Relaxed crystal structures

Y2Mn3Si (R-3m), relaxed in r2SCAN:
{"group": "R-3m", "cell": {"a": 5.464, "c": 13.303}, "sites": [["Y", "6c", 0, 0, 0.3749], ["Mn", "9d", 0.5, 0, 0.5], ["Si", "3a", 0, 0, 0]]}

Mn2FeRu (P4/mmm), relaxed in r2SCAN:
{"group": "P4/mmm", "cell": {"a": 3.681, "c": 3.926}, "sites": [["Ru", "1a", 0, 0, 0], ["Fe", "1c", 0.5, 0.5, 0], ["Mn", "2e", 0, 0.5, 0.5]]}

MnFe2Ru (P4/mmm), relaxed in r2SCAN:
{"group": "P4/mmm", "cell": {"a": 3.671, "c": 3.774}, "sites": [["Ru", "1a", 0, 0, 0], ["Mn", "1c", 0.5, 0.5, 0], ["Fe", "2e", 0, 0.5, 0.5]]}

TcMn2Fe (Pmmm), relaxed in r2SCAN:
{"group": "Pmmm", "cell": {"a": 3.426, "b": 3.879, "c": 4.066}, "sites": [["Tc", "1a", 0, 0, 0], ["Mn", "1d", 0.5, 0, 0.5], ["Mn", "1g", 0, 0.5, 0.5], ["Fe", "1f", 0.5, 0.5, 0]]}
